Relaxed surfaces of NiAu11Ag4 (I4/mmm)

Miller indices refer to the conventional cell with roughly a = 8.2 Å, c = 8.2 Å. A slab's termination, or an adsorbate's site, needn't be the most stable one. Unless it was free, the lattice is the bulk crystal's, which may come from another functional.

A (111) slab (16 Ag, 44 Au and 4 Ni atoms), relaxed in RPBE:
64
Lattice="11.7222 0 0 5.6891 10.2492 0 0 0 21.7422" pbc="T T F"
Ag 1.532 0.902 7.168
Ag 7.357 0.884 7.175
Au 10.307 0.896 7.211
Au 4.49 0.954 7.235
Au 8.67 3.433 7.248
Au 3.013 3.462 7.235
Au 7.209 5.914 7.248
Ag 4.343 6.003 7.175
Ag 10.182 5.994 7.191
Au 5.786 8.577 7.211
Au 14.586 8.586 7.244
Au 11.738 3.425 7.251
Au 13.083 6.012 7.333
Au 11.606 8.521 7.333
Au 8.691 8.6 7.251
Ni 5.843 3.44 7.51
Au 5.978 1.786 9.636
Au 4.463 4.361 9.636
Au 10.347 4.406 9.647
Au 8.874 6.908 9.647
Au 11.795 1.72 9.733
Au 3.015 1.775 9.677
Au 8.874 1.778 9.671
Ag 7.383 4.346 9.692
Ag 13.231 4.319 9.676
Au 5.862 6.896 9.671
Ni 11.706 6.891 9.679
Au 14.572 6.889 9.692
Au 13.095 9.397 9.692
Au 7.229 9.478 9.733
Ag 10.197 9.472 9.676
Ag 16.063 9.456 9.658
Au 11.821 5.281 12.009
Au 10.355 7.772 12.009
Ni 0.188 0.111 12.063
Au 3.02 0.093 12.095
Au 6.032 0.105 12.071
Au 9.045 0.113 12.05
Au 1.547 2.595 12.095
Au 7.432 2.641 12.107
Ag 4.511 2.655 12.05
Ag 10.386 2.683 12.066
Au 3.02 5.223 12.071
Au 5.916 5.216 12.107
Au 8.879 5.227 12.065
Ag 7.386 7.778 12.066
Ag 13.243 7.795 12.084
Au 4.488 7.853 12.05
Ni 6.051 3.562 14.232
Au 10.533 0.989 14.409
Au 5.977 8.729 14.409
Au 4.685 1.087 14.495
Au 8.881 3.539 14.507
Au 3.224 3.569 14.495
Au 11.879 3.576 14.491
Au 7.405 6.047 14.507
Au 13.309 6.105 14.531
Au 8.892 8.65 14.491
Au 11.797 8.673 14.531
Au 14.719 8.665 14.498
Ag 1.712 1.008 14.551
Ag 7.551 0.998 14.568
Ag 4.538 6.118 14.568
Ag 10.362 6.099 14.574

A (111) slab with CO2H added as an adsorbate (16 Ag, 44 Au, 1 C, 1 H, 4 Ni and 2 O atoms), relaxed in RPBE with the first 32 atoms held:
68
Lattice="11.7222 0 0 5.6891 10.2492 0 0 0 21.7422" pbc="T T F"
Ag 1.532 0.902 5.918
Ag 7.357 0.884 5.925
Ag 4.343 6.003 5.925
Ag 10.182 5.994 5.941
Au 10.307 0.896 5.961
Au 4.49 0.954 5.985
Au 8.67 3.433 5.998
Au 11.738 3.425 6.001
Au 3.013 3.462 5.985
Au 7.209 5.914 5.998
Au 5.786 8.577 5.961
Au 8.691 8.6 6.001
Au 14.586 8.586 5.994
Au 13.083 6.012 6.083
Au 11.606 8.521 6.083
Ni 5.843 3.44 6.26
Au 3.015 1.775 8.427
Au 5.978 1.786 8.386
Au 8.874 1.778 8.421
Ag 7.383 4.346 8.442
Ag 13.231 4.319 8.426
Au 4.463 4.361 8.386
Au 10.347 4.406 8.397
Au 5.862 6.896 8.421
Au 8.874 6.908 8.397
Ni 11.706 6.891 8.429
Au 14.572 6.889 8.442
Au 13.095 9.397 8.442
Ag 10.197 9.472 8.426
Ag 16.063 9.456 8.408
Au 11.795 1.72 8.483
Au 7.229 9.478 8.483
Ni 0.173 0.101 10.792
Au 3.015 0.092 10.84
Au 6.029 0.113 10.822
Au 9.029 0.116 10.795
Au 1.532 2.585 10.835
Ag 4.51 2.656 10.807
Ag 10.368 2.679 10.804
Au 3.03 5.222 10.826
Au 8.878 5.222 10.808
Au 11.823 5.278 10.751
Au 4.488 7.829 10.803
Ag 7.379 7.772 10.796
Au 10.355 7.775 10.753
Ag 13.236 7.791 10.819
Au 7.394 2.666 10.895
Au 5.917 5.172 10.92
Au 10.533 0.981 13.134
Au 5.978 8.731 13.132
Au 4.655 1.069 13.227
Au 3.141 3.538 13.196
Ni 6.112 3.543 13.247
Au 11.868 3.574 13.222
Au 7.467 6.108 13.226
Au 8.904 8.667 13.224
Au 14.72 8.662 13.227
Ag 1.695 0.993 13.302
Ag 7.558 0.992 13.325
Au 8.924 3.552 13.255
Ag 10.386 6.113 13.324
Au 13.308 6.111 13.263
Au 11.808 8.676 13.266
Ag 4.531 6.124 13.355
C 5.955 3.714 15.125
O 5.385 4.667 15.655
O 6.524 2.729 15.898
H 6.358 2.987 16.834

A (111) slab with CO2H added as an adsorbate (16 Ag, 44 Au, 1 C, 1 H, 4 Ni and 2 O atoms), relaxed in RPBE with the first 32 atoms held:
68
Lattice="11.7222 0 0 5.6891 10.2492 0 0 0 21.7422" pbc="T T F"
Ag 1.532 0.902 5.918
Ag 7.357 0.884 5.925
Ag 4.343 6.003 5.925
Ag 10.182 5.994 5.941
Au 10.307 0.896 5.961
Au 4.49 0.954 5.985
Au 8.67 3.433 5.998
Au 11.738 3.425 6.001
Au 3.013 3.462 5.985
Au 7.209 5.914 5.998
Au 5.786 8.577 5.961
Au 8.691 8.6 6.001
Au 14.586 8.586 5.994
Au 13.083 6.012 6.083
Au 11.606 8.521 6.083
Ni 5.843 3.44 6.26
Au 3.015 1.775 8.427
Au 5.978 1.786 8.386
Au 8.874 1.778 8.421
Ag 7.383 4.346 8.442
Ag 13.231 4.319 8.426
Au 4.463 4.361 8.386
Au 10.347 4.406 8.397
Au 5.862 6.896 8.421
Au 8.874 6.908 8.397
Ni 11.706 6.891 8.429
Au 14.572 6.889 8.442
Au 13.095 9.397 8.442
Ag 10.197 9.472 8.426
Ag 16.063 9.456 8.408
Au 11.795 1.72 8.483
Au 7.229 9.478 8.483
Ni 0.159 0.119 10.793
Au 2.976 0.084 10.824
Au 6.035 0.097 10.793
Au 9.028 0.113 10.786
Ag 10.384 2.669 10.794
Au 3 5.178 10.841
Au 8.868 5.211 10.815
Au 11.802 5.277 10.753
Au 4.458 7.836 10.77
Ag 7.356 7.76 10.796
Au 10.33 7.77 10.757
Ag 13.22 7.781 10.812
Au 1.579 2.622 10.908
Ag 4.503 2.644 10.861
Au 7.393 2.658 10.894
Au 5.894 5.168 10.889
Au 4.6 0.88 13.146
Au 10.481 0.978 13.149
Ni 6.169 3.528 13.127
Au 5.919 8.718 13.126
Au 11.799 3.571 13.241
Au 7.397 6.062 13.229
Ag 4.469 6.19 13.232
Au 8.826 8.597 13.236
Au 14.669 8.678 13.229
Ag 1.638 0.945 13.287
Ag 7.505 0.97 13.311
Au 3.061 3.543 13.34
Au 8.906 3.515 13.267
Ag 10.318 6.089 13.341
Au 13.232 6.133 13.261
Au 11.767 8.631 13.278
O 5.46 3.59 15.038
C 4.215 3.582 15.09
H 2.701 3.596 16.218
O 3.67 3.593 16.326

A (111) slab with CO2H added as an adsorbate (16 Ag, 44 Au, 1 C, 1 H, 4 Ni and 2 O atoms), relaxed in RPBE with the first 32 atoms held:
68
Lattice="11.7222 0 0 5.6891 10.2492 0 0 0 21.7422" pbc="T T F"
Ag 1.532 0.902 5.918
Ag 7.357 0.884 5.925
Ag 4.343 6.003 5.925
Ag 10.182 5.994 5.941
Au 10.307 0.896 5.961
Au 4.49 0.954 5.985
Au 8.67 3.433 5.998
Au 11.738 3.425 6.001
Au 3.013 3.462 5.985
Au 7.209 5.914 5.998
Au 5.786 8.577 5.961
Au 8.691 8.6 6.001
Au 14.586 8.586 5.994
Au 13.083 6.012 6.083
Au 11.606 8.521 6.083
Ni 5.843 3.44 6.26
Au 3.015 1.775 8.427
Au 5.978 1.786 8.386
Au 8.874 1.778 8.421
Ag 7.383 4.346 8.442
Ag 13.231 4.319 8.426
Au 4.463 4.361 8.386
Au 10.347 4.406 8.397
Au 5.862 6.896 8.421
Au 8.874 6.908 8.397
Ni 11.706 6.891 8.429
Au 14.572 6.889 8.442
Au 13.095 9.397 8.442
Ag 10.197 9.472 8.426
Ag 16.063 9.456 8.408
Au 11.795 1.72 8.483
Au 7.229 9.478 8.483
Au 11.828 5.283 10.749
Ni 0.168 0.102 10.788
Au 3.01 0.095 10.834
Au 6.038 0.119 10.817
Au 9.043 0.12 10.787
Au 1.536 2.591 10.83
Ag 4.518 2.662 10.819
Ag 10.375 2.682 10.794
Au 3.033 5.233 10.833
Au 8.887 5.226 10.799
Au 4.487 7.816 10.824
Ag 7.38 7.776 10.791
Au 10.36 7.783 10.753
Ag 13.238 7.801 10.82
Au 7.389 2.679 10.922
Au 5.911 5.184 10.929
Au 10.533 0.998 13.139
Au 5.988 8.764 13.117
Au 4.65 1.042 13.211
Au 3.14 3.537 13.182
Ni 6.129 3.599 13.208
Au 8.972 3.553 13.24
Au 11.89 3.585 13.226
Au 7.495 6.118 13.201
Au 13.301 6.134 13.248
Au 8.906 8.671 13.224
Au 14.716 8.685 13.219
Ag 1.701 1.008 13.305
Ag 7.56 1.001 13.317
Ag 10.397 6.124 13.325
Au 11.809 8.691 13.276
Ag 4.549 6.125 13.399
O 6.043 3.618 15.142
O 4.909 5.55 15.655
C 5.519 4.489 15.927
H 5.639 4.234 17.003

A (111) slab with CO2H added as an adsorbate (16 Ag, 44 Au, 1 C, 1 H, 4 Ni and 2 O atoms), relaxed in RPBE with the first 32 atoms held:
68
Lattice="11.7222 0 0 5.6891 10.2492 0 0 0 21.7422" pbc="T T F"
Ag 1.532 0.902 5.918
Ag 7.357 0.884 5.925
Ag 4.343 6.003 5.925
Ag 10.182 5.994 5.941
Au 10.307 0.896 5.961
Au 4.49 0.954 5.985
Au 8.67 3.433 5.998
Au 11.738 3.425 6.001
Au 3.013 3.462 5.985
Au 7.209 5.914 5.998
Au 5.786 8.577 5.961
Au 8.691 8.6 6.001
Au 14.586 8.586 5.994
Au 13.083 6.012 6.083
Au 11.606 8.521 6.083
Ni 5.843 3.44 6.26
Au 3.015 1.775 8.427
Au 5.978 1.786 8.386
Au 8.874 1.778 8.421
Ag 7.383 4.346 8.442
Ag 13.231 4.319 8.426
Au 4.463 4.361 8.386
Au 10.347 4.406 8.397
Au 5.862 6.896 8.421
Au 8.874 6.908 8.397
Ni 11.706 6.891 8.429
Au 14.572 6.889 8.442
Au 13.095 9.397 8.442
Ag 10.197 9.472 8.426
Ag 16.063 9.456 8.408
Au 11.795 1.72 8.483
Au 7.229 9.478 8.483
Ni 0.168 0.112 10.793
Au 2.998 0.087 10.832
Au 6.041 0.108 10.799
Au 9.034 0.124 10.79
Ag 4.503 2.655 10.838
Ag 10.379 2.68 10.792
Au 3.017 5.203 10.835
Au 8.875 5.225 10.812
Au 11.815 5.283 10.752
Au 4.477 7.842 10.783
Ag 7.369 7.769 10.797
Au 10.347 7.778 10.755
Ag 13.233 7.793 10.814
Au 1.557 2.603 10.87
Au 7.385 2.669 10.914
Au 5.915 5.169 10.899
Au 10.517 0.995 13.138
Au 5.956 8.738 13.128
Au 4.636 0.971 13.168
Au 8.936 3.546 13.24
Au 3.154 3.568 13.236
Ni 6.082 3.577 13.184
Au 11.855 3.589 13.224
Au 7.431 6.094 13.233
Au 8.871 8.64 13.23
Au 14.706 8.679 13.225
Ag 1.679 0.987 13.293
Ag 7.543 0.988 13.311
Ag 10.357 6.112 13.332
Au 13.276 6.14 13.252
Ag 4.52 6.162 13.272
Au 11.795 8.666 13.272
O 5.96 3.538 15.121
O 3.707 3.588 15.585
C 4.928 3.547 15.881
H 5.177 3.516 16.964
